Relaxed structures: Fm-3m BaTe(100) on I-4 Cu2ZnSnS4(100)

5 cells of BaTe(100) on 2 of Cu2ZnSnS4(100), with [031] along [001]; the film is strained by −2.8% and −3.0% in the plane and +0.8% along its normal. The learned potential PET-MAD placed the film on the substrate, for up to three pairs of terminations. DFT then relaxed up to 6 Å on each side of the interface, with the rest of the substrate held and the rest of the film rigid, and the same atoms of each slab alone.

The interface (30 Ba, 36 Cu, 72 S, 18 Sn, 30 Te and 18 Zn atoms), relaxed in r2SCAN+rVV10:
204
Lattice="0 10.7689 0 -10.7916 0 0 0 0 57.6" pbc="T T F"
S -8.949 4.797 6.579
S -3.553 4.797 6.579
S -7.422 6.274 6.682
S -2.027 6.274 6.682
Sn -8.668 8.341 7.793
Sn -3.272 8.341 7.793
Zn -5.405 5.524 7.968
Zn -0.009 5.524 7.968
Cu -8.528 3.329 8.168
Cu -3.132 3.329 8.168
Cu -10.445 10.395 8.558
Cu -5.049 10.395 8.558
S -9.293 1.409 9.101
S -3.897 1.409 9.101
S -6.723 4.079 9.254
S -1.327 4.079 9.254
S -6.783 9.297 9.266
S -1.387 9.297 9.266
S -9.54 6.74 9.477
S -4.144 6.74 9.477
Cu -8.086 5.37 10.572
Cu -2.69 5.37 10.572
Zn -8.018 10.751 10.564
Zn -2.622 10.751 10.564
Sn -10.755 2.68 10.656
Sn -5.36 2.68 10.656
Cu -5.447 8.118 10.719
Cu -0.051 8.118 10.719
S -6.726 6.667 11.923
S -1.33 6.667 11.923
S -9.498 9.521 11.934
S -4.102 9.521 11.934
S -6.78 1.289 12.049
S -1.385 1.289 12.049
S -9.333 4.083 12.032
S -3.938 4.083 12.032
Cu -5.396 0 13.329
Cu 0 0 13.329
Cu -8.094 2.692 13.329
Cu -2.698 2.692 13.329
Zn -5.396 5.385 13.329
Zn 0 5.385 13.329
Sn -8.094 8.077 13.329
Sn -2.698 8.077 13.329
S -9.399 1.3 14.599
S -4.003 1.3 14.599
S -6.823 4.085 14.634
S -1.428 4.085 14.634
S -6.666 9.469 14.722
S -1.27 9.469 14.722
S -9.486 6.684 14.756
S -4.091 6.684 14.756
Zn -8.094 0 16.027
Zn -2.698 0 16.027
Sn -5.396 2.692 16.027
Sn 0 2.692 16.027
Cu -8.094 5.385 16.027
Cu -2.698 5.385 16.027
Cu -5.396 8.077 16.027
Cu 0 8.077 16.027
S -6.701 6.684 17.297
S -1.305 6.684 17.297
S -9.521 9.469 17.332
S -4.125 9.469 17.332
S -9.364 4.085 17.419
S -3.968 4.085 17.419
S -6.789 1.3 17.454
S -1.393 1.3 17.454
Cu -5.396 0 18.725
Cu 0 0 18.725
Cu -8.094 2.692 18.725
Cu -2.698 2.692 18.725
Zn -5.396 5.385 18.725
Zn 0 5.385 18.725
Sn -8.094 8.077 18.725
Sn -2.698 8.077 18.725
S -9.399 1.3 19.995
S -4.003 1.3 19.995
S -6.823 4.085 20.03
S -1.428 4.085 20.03
S -6.666 9.469 20.117
S -1.27 9.469 20.117
S -9.486 6.684 20.152
S -4.091 6.684 20.152
Zn -8.094 0 21.422
Zn -2.698 0 21.422
Sn -5.396 2.692 21.422
Sn 0 2.692 21.422
Cu -8.094 5.385 21.422
Cu -2.698 5.385 21.422
Cu -5.396 8.077 21.422
Cu 0 8.077 21.422
S -6.701 6.684 22.693
S -1.305 6.684 22.693
S -9.521 9.469 22.728
S -4.125 9.469 22.728
S -6.789 1.3 22.85
S -1.393 1.3 22.85
S -9.364 4.085 22.815
S -3.968 4.085 22.815
Cu -5.396 0 24.12
Cu 0 0 24.12
Cu -8.094 2.692 24.12
Cu -2.698 2.692 24.12
Zn -5.396 5.385 24.12
Zn 0 5.385 24.12
Sn -8.094 8.077 24.12
Sn -2.698 8.077 24.12
S -9.423 1.327 25.387
S -4.032 1.332 25.374
S -1.418 4.068 25.439
S -6.82 4.071 25.454
S -9.508 6.707 25.528
S -4.125 6.705 25.538
S -6.689 9.502 25.516
S -1.301 9.528 25.515
Zn -2.766 0.064 26.824
Cu -8.129 5.406 26.786
Cu -2.749 5.372 26.79
Cu -10.788 8.137 26.81
Zn -8.181 10.767 26.814
Sn -10.767 2.715 26.861
Sn -5.395 2.679 26.865
Cu -5.418 8.113 26.864
S -1.363 6.732 27.945
S -6.806 6.746 28.046
S -9.463 9.425 28.135
S -4.043 9.444 28.106
S -3.973 4.11 28.238
S -6.871 1.308 28.341
S -9.334 4.13 28.255
S -1.495 1.456 28.377
Cu -5.881 10.221 28.999
Cu -0.457 10.373 28.958
Zn -10.694 5.725 29.337
Zn -5.261 5.708 29.343
Cu -7.669 3.149 29.362
Cu -2.239 3.382 29.438
Sn -2.234 8.453 29.568
Sn -7.703 8.422 29.701
S -3.811 6.876 30.587
S -9.473 6.996 30.747
S -6.665 4.418 30.837
S -0.901 4.208 30.979
Te -5.448 3.431 32.795
Ba -6.583 0.155 32.932
Ba -8.866 4.707 32.933
Ba -0.07 8.899 32.86
Te -1.395 5.611 33.043
Te -9.716 1.333 33.094
Ba -2.134 2.265 33.087
Te -3.34 9.949 33.217
Ba -4.616 6.808 33.376
Te -7.69 7.891 33.553
Te -6.594 0.356 36.633
Ba -9.84 1.37 36.589
Te -2.326 2.495 36.607
Te -8.777 4.621 36.64
Te -0.167 8.905 36.625
Ba -5.574 3.556 36.72
Ba -1.191 5.685 36.733
Ba -3.376 10.011 36.667
Te -4.425 6.751 36.807
Ba -7.714 7.884 36.818
Ba -6.615 0.321 40.224
Te -9.852 1.398 40.224
Ba -2.298 2.475 40.224
Te -5.536 3.552 40.224
Ba -8.773 4.628 40.224
Te -1.219 5.705 40.224
Ba -4.457 6.782 40.224
Te -7.694 7.859 40.224
Ba -0.14 8.936 40.224
Te -3.377 10.013 40.224
Te -6.615 0.321 43.761
Ba -9.852 1.398 43.761
Te -2.298 2.475 43.761
Ba -5.536 3.552 43.761
Te -8.773 4.628 43.761
Ba -1.219 5.705 43.761
Te -4.457 6.782 43.761
Ba -7.694 7.859 43.761
Te -0.14 8.936 43.761
Ba -3.377 10.013 43.761
Ba -6.611 0.322 47.302
Te -9.847 1.399 47.281
Ba -2.294 2.475 47.302
Te -5.53 3.553 47.281
Ba -8.769 4.629 47.302
Te -1.214 5.707 47.281
Ba -4.453 6.783 47.302
Te -7.689 7.861 47.281
Ba -0.136 8.937 47.302
Te -3.372 10.014 47.281
Ba -9.847 1.396 50.726
Ba -5.53 3.55 50.726
Ba -1.213 5.704 50.726
Ba -7.688 7.858 50.726
Ba -3.372 10.011 50.726
Te -6.607 0.32 50.814
Te -2.291 2.474 50.814
Te -8.766 4.628 50.814
Te -4.449 6.781 50.814
Te -0.132 8.935 50.814

The strained slab of Fm-3m BaTe(100) alone (30 Ba and 30 Te atoms), relaxed in r2SCAN+rVV10:
60
Lattice="0 10.7689 0 -10.7916 0 0 0 0 30.72" pbc="T T F"
Te -9.87 1.604 6.536
Te -5.553 3.758 6.54
Te -1.236 5.912 6.542
Te -7.711 8.066 6.54
Te -3.395 10.22 6.539
Ba -6.633 0.527 6.626
Ba -2.317 2.682 6.625
Ba -8.792 4.836 6.627
Ba -4.476 6.988 6.628
Ba -0.159 9.142 6.628
Ba -9.874 1.606 10.045
Ba -3.399 10.221 10.049
Te -6.636 0.53 10.074
Te -2.319 2.683 10.073
Ba -5.557 3.76 10.052
Te -8.794 4.836 10.074
Ba -1.241 5.913 10.053
Te -4.478 6.992 10.074
Ba -7.715 8.067 10.051
Te -0.161 9.144 10.075
Ba -6.639 0.53 13.593
Te -9.876 1.607 13.593
Ba -2.322 2.683 13.593
Te -5.559 3.76 13.593
Ba -8.797 4.837 13.593
Te -1.243 5.914 13.593
Ba -4.48 6.991 13.593
Te -7.718 8.068 13.593
Ba -0.164 9.145 13.593
Te -3.401 10.222 13.593
Te -6.639 0.53 17.13
Ba -9.876 1.607 17.13
Te -2.322 2.683 17.13
Ba -5.559 3.76 17.13
Te -8.797 4.837 17.13
Ba -1.243 5.914 17.13
Te -4.48 6.991 17.13
Ba -7.718 8.068 17.13
Te -0.164 9.145 17.13
Ba -3.401 10.222 17.13
Ba -6.635 0.53 20.672
Te -9.871 1.608 20.651
Ba -2.318 2.684 20.672
Te -5.554 3.762 20.651
Ba -8.793 4.838 20.672
Te -1.237 5.916 20.651
Ba -4.476 6.992 20.672
Te -7.712 8.069 20.651
Ba -0.16 9.146 20.672
Te -3.396 10.223 20.651
Ba -9.87 1.605 24.095
Ba -5.553 3.759 24.095
Ba -1.237 5.913 24.095
Ba -7.712 8.066 24.095
Ba -3.395 10.22 24.095
Te -6.631 0.529 24.184
Te -2.314 2.683 24.184
Te -8.789 4.836 24.184
Te -4.472 6.99 24.184
Te -0.156 9.144 24.184

The interface (30 Ba, 36 Cu, 72 S, 18 Sn, 30 Te and 18 Zn atoms), relaxed in r2SCAN+rVV10:
204
Lattice="0 10.7689 0 -10.7916 0 0 0 0 60.48" pbc="T T F"
S -6.854 6.584 7.62
S -1.458 6.584 7.62
S -9.363 9.623 7.556
S -3.967 9.623 7.556
Sn -8.13 8.156 8.869
Sn -2.735 8.156 8.869
Zn -5.644 5.97 9.32
Zn -0.248 5.97 9.32
Cu -10.537 10.191 9.262
Cu -5.141 10.191 9.262
Cu -8.105 2.675 10.087
Cu -2.709 2.675 10.087
S -9.551 1.166 10.414
S -4.156 1.166 10.414
S -6.653 4.163 10.466
S -1.258 4.163 10.466
S -6.733 9.38 10.544
S -1.338 9.38 10.544
S -9.369 6.748 10.563
S -3.973 6.748 10.563
Cu -8.063 5.372 11.841
Cu -2.667 5.372 11.841
Cu -10.773 8.05 11.824
Cu -5.377 8.05 11.824
Zn -8.083 10.719 11.838
Zn -2.687 10.719 11.838
Sn -10.763 2.676 11.929
Sn -5.367 2.676 11.929
S -6.69 6.687 13.14
S -1.294 6.687 13.14
S -9.53 9.462 13.178
S -4.134 9.462 13.178
S -6.816 1.28 13.303
S -1.42 1.28 13.303
S -9.329 4.11 13.274
S -3.933 4.11 13.274
Cu -5.396 0 14.567
Cu 0 0 14.567
Cu -8.094 2.692 14.567
Cu -2.698 2.692 14.567
Zn -5.396 5.385 14.567
Zn 0 5.385 14.567
Sn -8.094 8.077 14.567
Sn -2.698 8.077 14.567
S -9.399 1.3 15.837
S -4.003 1.3 15.837
S -6.823 4.085 15.872
S -1.428 4.085 15.872
S -9.486 6.684 15.994
S -4.091 6.684 15.994
S -6.666 9.469 15.959
S -1.27 9.469 15.959
Zn -8.094 0 17.265
Zn -2.698 0 17.265
Sn -5.396 2.692 17.265
Sn 0 2.692 17.265
Cu -8.094 5.385 17.265
Cu -2.698 5.385 17.265
Cu -5.396 8.077 17.265
Cu 0 8.077 17.265
S -6.701 6.684 18.535
S -1.305 6.684 18.535
S -9.521 9.469 18.57
S -4.125 9.469 18.57
S -6.789 1.3 18.692
S -1.393 1.3 18.692
S -9.364 4.085 18.657
S -3.968 4.085 18.657
Cu -5.396 0 19.962
Cu 0 0 19.962
Cu -8.094 2.692 19.962
Cu -2.698 2.692 19.962
Zn -5.396 5.385 19.962
Zn 0 5.385 19.962
Sn -8.094 8.077 19.962
Sn -2.698 8.077 19.962
S -9.399 1.3 21.233
S -4.003 1.3 21.233
S -6.823 4.085 21.267
S -1.428 4.085 21.267
S -9.486 6.684 21.39
S -4.091 6.684 21.39
S -6.666 9.469 21.355
S -1.27 9.469 21.355
Zn -8.094 0 22.66
Zn -2.698 0 22.66
Sn -5.396 2.692 22.66
Sn 0 2.692 22.66
Cu -8.094 5.385 22.66
Cu -2.698 5.385 22.66
Cu -5.396 8.077 22.66
Cu 0 8.077 22.66
S -6.701 6.684 23.931
S -1.305 6.684 23.931
S -9.521 9.469 23.965
S -4.125 9.469 23.965
S -6.789 1.3 24.088
S -1.393 1.3 24.088
S -9.364 4.085 24.053
S -3.968 4.085 24.053
Cu -5.396 0 25.358
Cu 0 0 25.358
Cu -8.094 2.692 25.358
Cu -2.698 2.692 25.358
Zn -5.396 5.385 25.358
Zn 0 5.385 25.358
Sn -8.094 8.077 25.358
Sn -2.698 8.077 25.358
S -9.36 1.268 26.629
S -3.956 1.27 26.633
S -6.865 4.121 26.649
S -1.476 4.122 26.66
S -9.516 6.69 26.788
S -4.111 6.698 26.794
S -6.635 9.455 26.752
S -1.256 9.455 26.756
Sn -5.425 2.676 27.969
Sn -0.05 2.652 27.984
Cu -8.156 5.354 28.079
Cu -2.749 5.378 28.092
Cu -0.062 8.023 28.124
Cu -5.398 8.075 28.142
Zn -8.076 10.714 28.092
Zn -2.677 10.726 28.107
S -6.827 6.743 29.33
S -9.431 9.336 29.34
S -1.475 6.76 29.416
S -4.005 9.385 29.42
S -6.635 1.206 29.509
S -9.561 4.148 29.452
S -4.125 4.137 29.472
S -1.234 1.163 29.57
Cu -8.089 2.697 29.89
Cu -2.67 2.675 29.951
Zn -5.146 5.926 30.541
Zn -10.61 5.905 30.612
Cu -5.617 10.225 30.597
Cu -0.153 10.245 30.632
Sn -8.057 8.123 31.035
Sn -2.627 8.211 31.156
S -7.003 9.858 32.206
S -9.269 6.452 32.256
S -4.173 6.788 32.302
S -1.154 9.56 32.431
Te -0.833 4.252 34.969
Te -5.168 2.101 35.053
Ba -10.573 7.531 35.148
Ba -1.94 0.983 35.154
Ba -8.392 3.199 35.249
Te -9.492 10.753 35.218
Ba -4.064 5.327 35.281
Te -7.29 6.408 35.306
Ba -6.236 9.624 35.319
Te -3.028 8.546 35.437
Te -1.934 1.049 38.701
Ba -5.163 2.105 38.696
Te -8.402 3.18 38.727
Ba -0.841 4.266 38.667
Te -10.557 7.484 38.721
Ba -9.5 10.717 38.733
Te -4.075 5.325 38.768
Ba -7.32 6.419 38.767
Ba -3 8.572 38.816
Te -6.254 9.658 38.798
Ba -1.928 1.032 42.275
Te -5.165 2.108 42.275
Ba -8.403 3.185 42.275
Te -0.849 4.262 42.275
Ba -4.086 5.339 42.275
Te -7.323 6.416 42.275
Ba -10.561 7.493 42.275
Te -3.007 8.57 42.275
Ba -6.244 9.647 42.275
Te -9.482 10.724 42.275
Te -1.928 1.032 45.812
Ba -5.165 2.108 45.812
Te -8.403 3.185 45.812
Ba -0.849 4.262 45.812
Te -4.086 5.339 45.812
Ba -7.323 6.416 45.812
Te -10.561 7.493 45.812
Ba -3.007 8.57 45.812
Te -6.244 9.647 45.812
Ba -9.482 10.724 45.812
Te -5.16 2.11 49.333
Te -0.843 4.264 49.333
Te -7.318 6.418 49.333
Te -3.002 8.571 49.333
Te -9.476 10.725 49.333
Ba -1.924 1.032 49.354
Ba -8.399 3.186 49.354
Ba -4.082 5.34 49.354
Ba -10.557 7.494 49.354
Ba -6.24 9.648 49.354
Ba -5.159 2.107 52.777
Ba -0.843 4.261 52.777
Ba -7.318 6.415 52.777
Ba -3.001 8.568 52.777
Ba -9.476 10.722 52.777
Te -1.92 1.031 52.866
Te -8.395 3.184 52.866
Te -4.078 5.338 52.866
Te -10.553 7.492 52.866
Te -6.236 9.646 52.866
